Relaxed surfaces of BiSe2 (C2/m)

Miller indices refer to the conventional cell with roughly a = 16.8 Å, b = 4.2 Å, c = 12.4 Å, beta = 127.0°. A slab's termination, or an adsorbate's site, needn't be the most stable one. Unless it was free, the lattice is the bulk crystal's, which may come from another functional.

A (001) slab (8 Bi and 16 Se atoms), relaxed in r2SCAN+rVV10 with the first 12 atoms held:
24
Lattice="4.1299 0 0 -2.065 8.3777 0 0 0 31.4561" pbc="T T F"
Se 0 7.298 11.99
Bi 0 1.014 12.336
Se 2.065 4.779 13.089
Se 2.065 2.505 13.821
Bi 0 6.269 14.574
Se 2.065 8.364 14.92
Se 0 3.521 16.536
Bi 2.065 1.554 17.142
Se 2.065 6.219 17.541
Se 2.065 8.349 18.675
Bi 0 4.636 19.074
Se 2.065 2.669 19.68
Se 2.048 4.616 7.078
Bi -0.018 2.762 7.92
Se -0.008 7.518 8.037
Se 2.04 1.112 9.366
Bi 2.048 5.941 9.48
Se -0.016 3.966 10.282
Se 2.116 6.587 21.443
Bi 2.117 0.224 22.226
Se 0.029 3.825 22.425
Se 0.061 1.787 23.638
Bi 2.105 5.407 23.836
Se 0.042 7.33 24.616

A (001) slab (12 Bi and 24 Se atoms), relaxed in r2SCAN+rVV10 with the first 14 atoms held:
36
Lattice="4.1299 0 0 -2.065 8.3777 0 0 0 40.762" pbc="T T F"
Se 2.065 8.364 14.92
Se 0 3.521 16.536
Bi 2.065 1.554 17.142
Se 2.065 6.219 17.541
Se 2.065 8.349 18.675
Bi 0 4.636 19.074
Se 2.065 2.669 19.68
Se 2.065 6.204 21.296
Bi 0 8.298 21.642
Se 0 3.685 22.395
Se 0 1.411 23.127
Bi 2.065 5.176 23.88
Se 0 7.27 24.226
Se 2.065 2.427 25.842
Se 2.049 4.637 6.984
Bi -0.016 2.777 7.844
Se -0.006 7.555 7.938
Se 2.041 1.138 9.286
Bi 2.051 5.972 9.364
Se -0.013 4.001 10.195
Se 0.017 7.383 11.922
Bi 0.026 1.053 12.393
Se 2.046 4.787 12.976
Se 2.097 2.587 13.811
Bi -0.011 6.275 14.439
Bi 0 0.448 26.525
Se 0.029 5.182 26.876
Se -0.014 7.263 28.026
Bi 2.081 3.555 28.325
Se 0.016 1.626 29.004
Se 0.076 5.48 30.793
Bi 2.143 7.485 31.596
Se 2.12 2.702 31.763
Se 2.151 0.68 33.004
Bi 0.067 4.279 33.173
Se 2.132 6.208 33.969
